Relaxed point defects in SrCa2Ni9 (R-3m)

Each is one defect in a periodic cell, named by the atoms that it adds and removes. Nearby atoms may have rearranged, and its site needn't be the most stable one. Unless it was free, the lattice is the bulk crystal's, which may come from another functional.

One interstitial H atom (Ca2HNi9Sr, net moment 3.1 μB), relaxed in r2SCAN with the lattice free:
13
Lattice="2.5243 4.3722 0 2.5243 -4.3722 0 0 11.6593 -8.0777" pbc="T T T"
Sr 2.564 7.396 -8.053
Ni 1.353 9.611 -6.129
Ni 3.775 9.611 -6.129
Ni 2.564 11.709 -6.129
H 2.564 4.481 -5.519
Ca 2.564 7.396 -4.65
Ni 2.564 1.566 -4.014
Ca 2.564 4.481 -3.325
Ni 2.564 0.12 -1.959
Ni 1.312 2.289 -1.959
Ni 3.816 2.289 -1.959
Ni 2.564 -1.349 -0.055
Ni 2.564 1.566 -0.003
